Relaxed structures: P-421m BaTe3(100) on P-3c1 Mg4Ta2O9(0001)

2 cells of BaTe3(100) on 3 of Mg4Ta2O9(0001), with [001] along [1-100]; the film is strained by +0.5% and −3.4% in the plane and +1.8% along its normal. The learned potential PET-MAD placed the film on the substrate, for up to three pairs of terminations. DFT then relaxed up to 6 Å on each side of the interface, with the rest of the substrate held and the rest of the film rigid, and the same atoms of each slab alone.

The interface (12 Ba, 36 Mg, 81 O, 18 Ta and 36 Te atoms), relaxed in r2SCAN+rVV10:
183
Lattice="0 8.8946 0 -7.7029 -4.4473 0 0 0 60.48" pbc="T T F"
Mg -5.136 2.961 7.32
Mg 0 2.961 7.32
Mg -2.568 7.409 7.32
O -5.867 -1.52 7.707
O -3.458 0.121 7.707
O -6.083 1.387 7.704
O -0.947 1.387 7.704
O -3.299 2.927 7.707
O -6.026 4.568 7.707
O -0.89 4.568 7.707
O -3.515 5.834 7.704
O -0.732 7.375 7.707
Ta -5.136 -0.004 8.537
Ta -2.568 4.443 8.537
Ta -0.001 8.89 8.537
Mg -2.568 1.479 9.069
Mg -5.136 5.926 9.069
Mg -0.001 5.926 9.069
O -6.956 -3.149 10.024
O -4.386 -1.299 10.025
O -6.635 -0.003 10.024
O -1.5 -0.003 10.024
O -4.389 1.298 10.024
O -6.954 3.148 10.025
O -1.819 3.148 10.025
O -4.067 4.444 10.024
O -1.821 5.745 10.024
Mg -2.569 -1.483 10.892
Mg -5.136 2.964 10.892
Mg -0.001 2.964 10.892
Ta -5.135 0 11.518
Ta 0 0 11.518
Ta -2.567 4.447 11.518
O -6.103 -1.423 12.338
O -3.419 -0.127 12.338
O -5.883 1.55 12.338
O -0.748 1.55 12.338
O -3.536 3.025 12.338
O -5.987 4.32 12.338
O -0.851 4.32 12.338
O -3.316 5.997 12.338
O -0.968 7.472 12.338
Mg -5.135 -2.965 13.291
Mg -2.568 1.482 13.291
Mg 0 5.93 13.291
Mg -2.568 -1.482 13.742
Mg -5.135 2.965 13.742
Mg 0 2.965 13.742
O -6.735 -3.025 14.695
O -4.387 -1.55 14.695
O -6.852 0.127 14.695
O -1.716 0.127 14.695
O -4.167 1.423 14.695
O -6.955 2.897 14.695
O -1.819 2.897 14.695
O -4.284 4.574 14.695
O -1.6 5.87 14.695
Ta -5.135 0 15.505
Ta 0 0 15.505
Ta -2.568 4.447 15.505
Mg -5.135 -2.965 16.174
Mg -2.568 1.482 16.174
Mg 0 5.93 16.174
O -5.878 -1.287 17.006
O -3.65 0 17.006
O -5.878 1.287 17.006
O -0.743 1.287 17.006
O -3.31 3.161 17.006
O -6.217 4.447 17.006
O -1.082 4.447 17.006
O -3.31 5.734 17.006
O -0.743 7.608 17.006
Mg -2.568 -1.482 17.839
Mg -5.135 2.965 17.839
Mg 0 2.965 17.839
Ta -5.135 0 18.508
Ta 0 0 18.508
Ta -2.568 4.447 18.508
O -6.955 -2.897 19.317
O -4.167 -1.423 19.317
O -6.852 -0.127 19.317
O -1.716 -0.127 19.317
O -4.387 1.55 19.317
O -6.735 3.025 19.317
O -1.6 3.025 19.317
O -4.284 4.32 19.317
O -1.819 5.997 19.317
Mg -5.135 -2.965 20.271
Mg -2.568 1.482 20.271
Mg 0 5.93 20.271
Mg -2.568 -1.482 20.722
Mg -5.135 2.965 20.722
Mg 0 2.965 20.722
O -5.883 -1.55 21.675
O -3.419 0.127 21.675
O -6.103 1.423 21.675
O -0.968 1.423 21.675
O -3.316 2.898 21.675
O -5.987 4.574 21.675
O -0.851 4.574 21.675
O -3.536 5.87 21.675
O -0.748 7.345 21.675
Ta -5.117 0.003 22.508
Ta -0.01 0.012 22.512
Ta -2.576 4.436 22.502
Mg -7.701 1.481 22.975
Mg -5.144 -2.965 23.131
Mg -2.572 1.488 23.146
O -6.967 -3.17 23.993
O -4.415 -1.285 23.976
O -1.5 0.011 23.985
O -4.389 1.295 23.981
O -1.825 3.152 23.99
O -4.05 4.453 23.969
O -1.724 5.763 24.034
O -6.699 0.069 24.058
O -7.001 3.062 24.058
Mg -2.577 -1.467 24.96
Mg -5.135 2.975 24.987
Mg -0.012 2.956 25.007
Ta -5.124 -0.014 25.514
Ta -0.033 0.032 25.529
Ta -2.58 4.444 25.496
Mg -7.697 1.494 25.67
O -3.337 5.984 26.23
O -6.066 -1.421 26.315
O -3.43 -0.113 26.298
O -5.867 1.506 26.275
O -3.534 3.084 26.349
O -6.036 4.358 26.289
O -0.899 4.351 26.289
O -0.943 7.5 26.293
O -0.785 1.526 26.375
Mg -2.624 1.509 26.828
Mg -5.128 5.918 26.842
Te -3.908 5.311 29.421
Te -3.843 0.867 29.45
Te -5.374 2.728 30.879
Te -5.44 -1.814 30.959
Ba -1.761 7.55 31.221
Ba -1.751 3.11 31.277
Te -6.99 0.96 32.502
Te -7.034 -3.531 32.551
Te -3.288 0.89 33.493
Te -3.281 5.357 33.493
Ba -5.593 -1.303 35.081
Te -1.741 -0.792 35.085
Ba -5.593 3.144 35.081
Te -1.741 3.655 35.085
Te -0.157 0.914 36.702
Te -0.157 5.362 36.702
Te -4.025 0.885 37.524
Te -4.025 5.332 37.524
Te -5.574 -1.836 39.147
Te -5.574 2.611 39.147
Ba -1.723 3.123 39.133
Ba -1.723 7.57 39.133
Te -7.157 -3.548 40.757
Te -7.157 0.899 40.757
Te -3.292 0.935 41.582
Te -3.292 5.382 41.582
Ba -5.593 -1.303 43.192
Te -1.741 -0.792 43.196
Ba -5.593 3.144 43.192
Te -1.741 3.655 43.196
Te -0.157 0.914 44.813
Te -0.157 5.362 44.813
Te -4.025 0.885 45.635
Te -4.025 5.332 45.635
Ba -1.723 3.123 47.243
Ba -1.723 7.57 47.243
Te -5.574 -1.836 47.258
Te -5.574 2.611 47.258
Te -7.158 -3.544 48.839
Te -7.158 0.903 48.839
Te -3.099 0.859 49.88
Te -3.099 5.307 49.88
Ba -5.611 -1.323 51.023
Ba -5.611 3.124 51.023
Te -1.469 -0.843 51.559
Te -1.469 3.604 51.559
Te -7.554 -3.542 53.036
Te -7.554 0.905 53.036

The strained slab of P-421m BaTe3(100) alone (12 Ba and 36 Te atoms), relaxed in r2SCAN+rVV10:
48
Lattice="0 8.8946 0 -7.7029 -4.4473 0 0 0 38.4" pbc="T T F"
Te -3.826 0.92 7.35
Te -3.828 5.366 7.351
Te -5.394 -1.761 8.834
Te -5.393 2.686 8.834
Ba -1.842 3.143 9.337
Ba -1.843 7.59 9.337
Te -7.024 -3.466 10.486
Te -7.024 0.981 10.486
Te -3.375 0.923 11.533
Te -3.376 5.37 11.532
Ba -5.672 -1.282 13.107
Te -1.819 -0.771 13.111
Ba -5.672 3.165 13.107
Te -1.819 3.676 13.111
Te -0.235 0.936 14.728
Te -0.235 5.383 14.728
Te -4.103 0.906 15.549
Te -4.103 5.354 15.549
Te -5.653 -1.815 17.172
Te -5.653 2.632 17.172
Ba -1.801 3.144 17.158
Ba -1.801 7.592 17.158
Te -7.235 -3.527 18.782
Te -7.235 0.921 18.782
Te -3.37 0.956 19.607
Te -3.37 5.404 19.607
Ba -5.672 -1.282 21.217
Te -1.819 -0.771 21.221
Ba -5.672 3.165 21.217
Te -1.819 3.676 21.221
Te -0.235 0.936 22.838
Te -0.235 5.383 22.838
Te -4.103 0.906 23.66
Te -4.103 5.354 23.66
Te -5.653 -1.815 25.283
Te -5.653 2.632 25.283
Ba -1.801 3.144 25.268
Ba -1.801 7.592 25.268
Te -7.236 -3.523 26.864
Te -7.236 0.925 26.864
Te -3.178 0.88 27.906
Te -3.178 5.328 27.906
Ba -5.689 -1.302 29.048
Ba -5.689 3.145 29.048
Te -1.547 -0.822 29.584
Te -1.547 3.625 29.584
Te -7.632 -3.521 31.062
Te -7.632 0.927 31.062
